Relaxed structures from a DFT study of interstitial H at the Lomer edge dislocation in Si (Fd-3m)

They can include metastable forms and reference structures, such as a clean host or a free molecule. Learned potentials proposed many of the starting structures, and made any amorphous part.

The defect in the dipole's cell (HSi560, charge -1), relaxed in r2SCAN:
561
Lattice="19.118 -19.3038 -1.9265 19.1181 19.3038 1.9234 0 0 15.3992" pbc="T T T"
Si 19.192 -17.244 -0.002
Si 21.21 -15.863 -0.002
Si 17.38 -15.84 -0.003
Si 15.895 -11.671 -0.001
Si 19.627 -11.734 -0.002
Si 23.467 -11.729 -0.002
Si 12.122 -11.555 -0.003
Si 25.448 -10.367 -0.002
Si 10.191 -10.287 -0.001
Si 14.046 -10.29 -0.002
Si 17.784 -10.31 -0.001
Si 21.551 -10.34 -0.002
Si 8.273 -6.467 -0.001
Si 12.117 -6.466 -0.001
Si 15.83 -6.302 -0.001
Si 19.539 -6.182 -0.002
Si 23.405 -6.154 -0.002
Si 27.361 -6.039 -0.002
Si 31.279 -6.047 -0.002
Si 10.194 -5.233 -0.001
Si 6.49 -5.018 -0.001
Si 13.9 -5.017 -0.001
Si 17.582 -4.808 -0.002
Si 21.403 -4.791 -0.002
Si 25.303 -4.732 -0.002
Si 33.335 -4.737 -0.002
Si 29.327 -4.587 -0.002
H 29.105 -1.43 -0.002
Si 9.002 -1.24 -0.001
Si 11.384 -1.24 -0.001
Si 27.654 -0.953 -0.003
Si 5.407 -0.761 0
Si 14.976 -0.758 -0.002
Si 1.533 -0.704 0
Si 18.851 -0.691 -0.001
Si 35.891 -0.659 -0.003
Si 22.785 -0.566 -0.002
Si 31.913 -0.53 -0.003
Si 18.844 -18.589 1.923
Si 17.575 -14.481 1.922
Si 21.391 -14.492 1.923
Si 19.528 -13.103 1.922
Si 23.393 -13.132 1.922
Si 15.829 -12.979 1.928
Si 10.194 -9.006 1.924
Si 14.05 -9.005 1.923
Si 17.787 -8.973 1.924
Si 21.554 -8.947 1.922
Si 25.45 -8.932 1.923
Si 29.315 -8.93 1.924
Si 8.262 -7.742 1.924
Si 12.126 -7.741 1.924
Si 15.894 -7.617 1.923
Si 19.631 -7.551 1.922
Si 23.473 -7.561 1.921
Si 27.379 -7.485 1.924
Si 10.194 -3.987 1.924
Si 6.583 -3.716 1.924
Si 13.808 -3.715 1.923
Si 17.396 -3.45 1.922
Si 21.236 -3.408 1.915
Si 25.172 -3.324 1.915
Si 33.459 -3.336 1.922
Si 8.505 -2.473 1.924
Si 11.884 -2.474 1.924
Si 4.985 -2.094 1.924
Si 15.405 -2.092 1.922
Si 19.205 -2.041 1.919
Si 23.071 -1.98 1.894
Si 35.565 -2.017 1.921
Si 31.556 -1.903 1.928
Si 7.936 1.898 1.924
Si 12.446 1.898 1.924
Si 3.933 2.025 1.924
Si 16.446 2.028 1.923
Si 20.303 2.067 1.917
Si 24.04 2.12 1.875
Si 34.509 2.102 1.918
Si 27.582 2.468 1.93
Si 31.01 2.509 1.933
Si 10.191 3.112 1.924
Si 6.04 3.345 1.924
Si 14.341 3.345 1.925
Si 18.287 3.442 1.924
Si 22.093 3.497 1.941
Si 25.661 3.721 1.928
Si 32.93 3.745 1.932
Si 29.283 3.983 1.922
Si 8.256 7.484 1.924
Si 12.131 7.483 1.924
Si 16.038 7.57 1.924
Si 19.873 7.574 1.925
Si 23.61 7.628 1.922
Si 27.378 7.752 1.922
Si 10.195 8.925 1.924
Si 14.06 8.931 1.924
Si 17.952 8.964 1.925
Si 21.722 8.991 1.923
Si 25.454 9.015 1.923
Si 23.68 13 1.923
Si 16.108 13.141 1.924
Si 19.974 13.114 1.924
Si 18.11 14.502 1.924
Si 21.927 14.492 1.923
Si 29.352 -3.193 1.987
Si 27.15 -2 2.016
Si 19.193 -17.245 3.848
Si 21.211 -15.863 3.847
Si 17.385 -15.837 3.848
Si 19.627 -11.734 3.847
Si 23.467 -11.73 3.847
Si 12.122 -11.553 3.847
Si 25.448 -10.367 3.847
Si 10.192 -10.285 3.85
Si 14.046 -10.289 3.848
Si 17.786 -10.308 3.85
Si 21.551 -10.34 3.847
Si 8.274 -6.466 3.849
Si 12.117 -6.466 3.848
Si 15.829 -6.303 3.848
Si 19.541 -6.179 3.844
Si 23.404 -6.157 3.846
Si 10.195 -5.233 3.849
Si 6.491 -5.017 3.849
Si 13.9 -5.017 3.848
Si 17.582 -4.808 3.846
Si 21.405 -4.788 3.839
Si 25.296 -4.729 3.841
Si 33.338 -4.739 3.848
Si 9.003 -1.24 3.849
Si 11.386 -1.24 3.849
Si 5.408 -0.761 3.849
Si 14.98 -0.76 3.848
Si 1.536 -0.704 3.849
Si 18.855 -0.701 3.846
Si 22.732 -0.657 3.84
Si 35.898 -0.662 3.846
Si 26.662 -0.537 3.837
Si 31.957 -0.543 3.846
Si 7.543 0.548 3.849
Si 12.843 0.548 3.848
Si 3.6 0.672 3.849
Si 16.788 0.674 3.847
Si 20.664 0.721 3.841
Si 24.52 0.799 3.812
Si 34.089 0.771 3.846
Si 28.123 1.246 3.848
Si 30.505 1.253 3.842
Si 10.192 4.573 3.849
Si 6.167 4.743 3.849
Si 14.217 4.742 3.849
Si 18.11 4.812 3.849
Si 25.601 5.032 3.844
Si 29.3 5.24 3.842
Si 8.23 6.037 3.849
Si 12.155 6.035 3.849
Si 16.11 6.168 3.85
Si 27.384 6.481 3.849
Si 31.224 6.474 3.845
Si 21.722 10.326 3.848
Si 25.456 10.3 3.848
Si 14.062 10.364 3.85
Si 17.953 10.354 3.85
Si 16.036 11.739 3.849
Si 19.878 11.747 3.849
Si 23.612 11.687 3.848
Si 22.115 15.85 3.848
Si 18.289 15.874 3.848
Si 20.306 17.255 3.848
Si 15.897 -11.668 3.852
Si 31.299 -6.072 3.868
Si 27.356 -6.044 3.854
Si 29.351 -4.635 3.881
Si 21.907 4.842 3.858
Si 33.021 5.041 3.854
Si 19.963 6.216 3.857
Si 23.673 6.32 3.851
Si 12.139 11.811 3.852
Si 18.844 -18.588 5.773
Si 17.576 -14.48 5.773
Si 21.391 -14.493 5.772
Si 19.529 -13.101 5.773
Si 23.392 -13.133 5.772
Si 15.825 -12.985 5.774
Si 10.195 -9.004 5.774
Si 14.049 -9.005 5.773
Si 17.789 -8.97 5.772
Si 21.553 -8.948 5.772
Si 25.447 -8.935 5.775
Si 29.313 -8.932 5.775
Si 8.262 -7.74 5.774
Si 12.126 -7.74 5.774
Si 15.894 -7.617 5.773
Si 23.472 -7.562 5.771
Si 19.633 -7.548 5.77
Si 27.374 -7.488 5.775
Si 10.194 -3.987 5.774
Si 6.583 -3.716 5.774
Si 13.807 -3.716 5.774
Si 17.394 -3.453 5.772
Si 21.223 -3.425 5.771
Si 25.165 -3.336 5.77
Si 33.46 -3.339 5.772
Si 29.316 -3.122 5.769
Si 8.506 -2.473 5.774
Si 11.884 -2.474 5.774
Si 4.985 -2.094 5.774
Si 15.405 -2.093 5.772
Si 19.202 -2.045 5.771
Si 23.061 -2.007 5.768
Si 35.565 -2.015 5.771
Si 27.056 -1.886 5.766
Si 31.564 -1.893 5.772
Si 7.937 1.898 5.774
Si 12.45 1.897 5.774
Si 3.934 2.025 5.774
Si 16.454 2.025 5.773
Si 20.314 2.059 5.77
Si 24.104 2.104 5.761
Si 34.516 2.104 5.771
Si 27.618 2.482 5.77
Si 30.998 2.484 5.77
Si 10.193 3.111 5.774
Si 6.041 3.345 5.774
Si 14.346 3.344 5.774
Si 18.296 3.44 5.772
Si 22.118 3.473 5.772
Si 25.697 3.731 5.77
Si 32.92 3.729 5.772
Si 29.307 3.997 5.77
Si 8.256 7.484 5.774
Si 12.131 7.482 5.775
Si 16.039 7.57 5.775
Si 19.871 7.578 5.779
Si 23.61 7.632 5.774
Si 27.378 7.755 5.774
Si 10.195 8.924 5.775
Si 14.06 8.931 5.775
Si 17.95 8.967 5.777
Si 21.721 8.993 5.775
Si 25.454 9.018 5.774
Si 23.68 13.001 5.772
Si 16.111 13.142 5.774
Si 19.975 13.115 5.773
Si 18.112 14.503 5.773
Si 21.927 14.494 5.773
Si 19.193 -17.245 7.698
Si 21.211 -15.863 7.698
Si 17.385 -15.837 7.698
Si 15.897 -11.667 7.695
Si 19.627 -11.733 7.698
Si 23.465 -11.732 7.697
Si 12.122 -11.553 7.7
Si 25.445 -10.371 7.697
Si 10.192 -10.285 7.698
Si 14.047 -10.289 7.699
Si 17.787 -10.306 7.696
Si 21.551 -10.339 7.697
Si 8.273 -6.466 7.7
Si 12.116 -6.466 7.699
Si 15.828 -6.304 7.699
Si 19.536 -6.184 7.698
Si 23.4 -6.16 7.697
Si 27.351 -6.036 7.697
Si 31.278 -6.042 7.697
Si 10.194 -5.233 7.699
Si 6.49 -5.017 7.699
Si 13.9 -5.017 7.699
Si 17.581 -4.809 7.698
Si 21.399 -4.795 7.698
Si 25.292 -4.733 7.697
Si 33.335 -4.737 7.698
Si 29.315 -4.573 7.697
Si 9.004 -1.24 7.699
Si 11.386 -1.24 7.699
Si 5.408 -0.761 7.699
Si 14.981 -0.76 7.698
Si 1.536 -0.704 7.699
Si 18.855 -0.703 7.698
Si 22.729 -0.66 7.698
Si 35.898 -0.662 7.697
Si 26.665 -0.542 7.697
Si 31.954 -0.541 7.697
Si 7.544 0.548 7.699
Si 12.844 0.548 7.699
Si 3.6 0.672 7.699
Si 16.789 0.673 7.698
Si 20.663 0.718 7.698
Si 24.53 0.78 7.698
Si 34.09 0.771 7.697
Si 28.117 1.253 7.697
Si 30.5 1.253 7.697
Si 10.193 4.572 7.699
Si 6.167 4.743 7.699
Si 14.22 4.74 7.699
Si 18.116 4.808 7.698
Si 21.927 4.824 7.698
Si 25.607 5.028 7.697
Si 33.014 5.031 7.697
Si 29.309 5.241 7.697
Si 8.23 6.035 7.698
Si 12.157 6.033 7.699
Si 16.115 6.164 7.697
Si 19.975 6.204 7.698
Si 23.68 6.318 7.698
Si 27.389 6.478 7.698
Si 31.229 6.477 7.697
Si 21.722 10.329 7.698
Si 25.456 10.303 7.698
Si 14.067 10.356 7.707
Si 17.951 10.358 7.699
Si 16.035 11.74 7.7
Si 19.877 11.749 7.698
Si 23.612 11.69 7.698
Si 12.146 11.798 7.712
Si 22.115 15.849 7.698
Si 18.288 15.873 7.698
Si 20.305 17.256 7.698
Si 18.844 -18.589 9.624
Si 17.575 -14.481 9.624
Si 21.391 -14.492 9.623
Si 19.528 -13.102 9.623
Si 23.392 -13.133 9.623
Si 15.829 -12.978 9.619
Si 10.194 -9.006 9.624
Si 14.05 -9.005 9.624
Si 17.787 -8.973 9.624
Si 21.553 -8.948 9.623
Si 25.447 -8.935 9.62
Si 29.314 -8.932 9.62
Si 8.262 -7.742 9.624
Si 12.126 -7.741 9.624
Si 15.894 -7.617 9.624
Si 23.472 -7.562 9.623
Si 19.632 -7.55 9.625
Si 27.374 -7.489 9.619
Si 10.194 -3.987 9.624
Si 6.583 -3.716 9.624
Si 13.808 -3.716 9.624
Si 17.394 -3.453 9.623
Si 21.223 -3.425 9.624
Si 25.165 -3.336 9.624
Si 33.46 -3.339 9.622
Si 29.316 -3.122 9.625
Si 8.506 -2.473 9.624
Si 11.884 -2.474 9.624
Si 4.985 -2.094 9.625
Si 15.405 -2.093 9.623
Si 19.202 -2.045 9.625
Si 23.061 -2.007 9.627
Si 35.565 -2.015 9.622
Si 27.056 -1.886 9.628
Si 31.564 -1.893 9.623
Si 7.937 1.898 9.624
Si 12.45 1.897 9.624
Si 3.934 2.025 9.624
Si 16.454 2.025 9.624
Si 20.314 2.059 9.625
Si 24.104 2.104 9.635
Si 34.516 2.105 9.622
Si 27.618 2.482 9.624
Si 30.998 2.484 9.625
Si 10.193 3.111 9.624
Si 6.041 3.345 9.624
Si 14.346 3.344 9.624
Si 18.296 3.44 9.624
Si 22.118 3.473 9.625
Si 25.697 3.731 9.625
Si 32.92 3.729 9.622
Si 29.307 3.997 9.624
Si 8.255 7.481 9.624
Si 12.131 7.479 9.623
Si 16.044 7.562 9.623
Si 19.872 7.577 9.617
Si 23.611 7.632 9.621
Si 27.379 7.755 9.621
Si 10.193 8.921 9.623
Si 14.068 8.918 9.623
Si 17.951 8.966 9.62
Si 21.722 8.992 9.621
Si 25.455 9.018 9.621
Si 23.68 13.001 9.623
Si 16.109 13.141 9.624
Si 19.974 13.115 9.624
Si 18.11 14.503 9.624
Si 21.926 14.494 9.623
Si 19.192 -17.244 11.548
Si 21.21 -15.863 11.548
Si 17.381 -15.84 11.549
Si 15.895 -11.671 11.548
Si 19.627 -11.734 11.548
Si 23.467 -11.73 11.547
Si 25.448 -10.367 11.547
Si 10.191 -10.287 11.549
Si 14.046 -10.29 11.549
Si 17.784 -10.31 11.548
Si 21.551 -10.34 11.548
Si 8.274 -6.467 11.549
Si 12.117 -6.466 11.549
Si 15.83 -6.303 11.549
Si 23.404 -6.157 11.549
Si 31.3 -6.072 11.526
Si 27.356 -6.044 11.541
Si 10.195 -5.233 11.549
Si 6.49 -5.018 11.549
Si 13.9 -5.017 11.549
Si 17.582 -4.808 11.549
Si 33.339 -4.74 11.546
Si 29.352 -4.635 11.513
Si 9.003 -1.24 11.549
Si 11.386 -1.24 11.549
Si 5.408 -0.761 11.549
Si 14.98 -0.759 11.549
Si 1.536 -0.704 11.55
Si 35.898 -0.661 11.548
Si 31.957 -0.542 11.548
Si 7.543 0.548 11.549
Si 12.843 0.548 11.549
Si 3.6 0.672 11.549
Si 16.788 0.674 11.55
Si 34.09 0.772 11.547
Si 28.123 1.246 11.546
Si 10.192 4.572 11.549
Si 6.166 4.743 11.549
Si 14.217 4.741 11.549
Si 18.112 4.81 11.549
Si 21.907 4.842 11.538
Si 33.021 5.041 11.539
Si 8.229 6.035 11.549
Si 12.155 6.033 11.549
Si 16.112 6.165 11.549
Si 19.964 6.215 11.54
Si 23.673 6.32 11.545
Si 27.384 6.481 11.546
Si 31.224 6.474 11.549
Si 21.723 10.326 11.548
Si 25.456 10.3 11.548
Si 14.068 10.355 11.54
Si 17.954 10.353 11.547
Si 16.037 11.737 11.547
Si 19.878 11.747 11.548
Si 23.613 11.687 11.547
Si 12.146 11.797 11.536
Si 22.115 15.849 11.548
Si 18.288 15.874 11.549
Si 20.305 17.256 11.548
Si 12.122 -11.555 11.55
Si 19.54 -6.18 11.55
Si 21.405 -4.788 11.555
Si 25.296 -4.729 11.554
Si 18.855 -0.701 11.55
Si 22.732 -0.657 11.556
Si 26.662 -0.537 11.558
Si 20.664 0.721 11.555
Si 24.52 0.799 11.584
Si 30.505 1.253 11.553
Si 25.601 5.032 11.551
Si 29.301 5.24 11.552
Si 29.353 -3.193 13.407
Si 27.151 -2 13.378
Si 18.84 -18.589 13.473
Si 17.574 -14.481 13.473
Si 21.391 -14.492 13.472
Si 19.527 -13.103 13.472
Si 23.392 -13.132 13.472
Si 15.825 -12.983 13.473
Si 10.194 -9.006 13.474
Si 14.05 -9.004 13.473
Si 17.787 -8.973 13.473
Si 21.554 -8.947 13.472
Si 25.45 -8.932 13.472
Si 29.315 -8.93 13.471
Si 8.261 -7.742 13.474
Si 12.126 -7.741 13.473
Si 15.894 -7.616 13.473
Si 19.631 -7.551 13.473
Si 23.473 -7.561 13.473
Si 27.379 -7.485 13.471
Si 10.195 -3.987 13.474
Si 6.583 -3.716 13.474
Si 13.808 -3.715 13.473
Si 17.396 -3.449 13.473
Si 21.236 -3.409 13.48
Si 25.172 -3.324 13.48
Si 33.46 -3.337 13.472
Si 8.505 -2.473 13.473
Si 11.884 -2.474 13.474
Si 4.985 -2.095 13.474
Si 15.405 -2.092 13.474
Si 19.205 -2.041 13.478
Si 23.071 -1.979 13.501
Si 35.566 -2.017 13.472
Si 31.557 -1.903 13.466
Si 7.936 1.898 13.474
Si 12.446 1.898 13.474
Si 3.933 2.025 13.474
Si 16.447 2.028 13.474
Si 20.304 2.066 13.479
Si 24.04 2.12 13.521
Si 34.509 2.103 13.475
Si 27.582 2.468 13.464
Si 31.01 2.51 13.462
Si 10.191 3.111 13.474
Si 6.04 3.345 13.474
Si 14.341 3.344 13.474
Si 18.288 3.44 13.474
Si 22.093 3.498 13.456
Si 25.661 3.721 13.467
Si 32.93 3.745 13.462
Si 29.283 3.983 13.472
Si 8.256 7.484 13.473
Si 12.131 7.482 13.473
Si 16.038 7.57 13.473
Si 19.873 7.573 13.472
Si 23.61 7.628 13.473
Si 27.378 7.752 13.474
Si 10.195 8.924 13.473
Si 14.06 8.93 13.472
Si 17.952 8.964 13.473
Si 21.722 8.991 13.473
Si 25.454 9.015 13.472
Si 23.68 13 13.472
Si 16.112 13.14 13.473
Si 19.975 13.114 13.473
Si 18.112 14.502 13.473
Si 21.927 14.493 13.473
Si 7.543 0.548 15.399
Si 12.84 0.548 15.398
Si 3.599 0.671 15.399
Si 16.782 0.675 15.398
Si 20.668 0.714 15.398
Si 24.631 0.827 15.397
Si 34.07 0.761 15.396
Si 28.12 1.286 15.397
Si 30.512 1.315 15.397
Si 10.192 4.573 15.398
Si 6.166 4.743 15.398
Si 14.216 4.742 15.399
Si 18.109 4.813 15.398
Si 21.912 4.832 15.398
Si 25.604 5.022 15.397
Si 33.016 5.034 15.397
Si 29.3 5.233 15.397
Si 8.23 6.037 15.398
Si 12.155 6.035 15.398
Si 16.109 6.169 15.399
Si 19.969 6.21 15.398
Si 23.677 6.313 15.397
Si 27.383 6.474 15.397
Si 31.222 6.47 15.397
Si 21.722 10.326 15.397
Si 25.455 10.299 15.397
Si 14.062 10.364 15.398
Si 17.953 10.354 15.398
Si 16.036 11.738 15.399
Si 19.878 11.747 15.398
Si 23.612 11.687 15.397
Si 12.139 11.81 15.396
Si 22.116 15.849 15.398
Si 18.289 15.873 15.398
Si 20.306 17.255 15.398
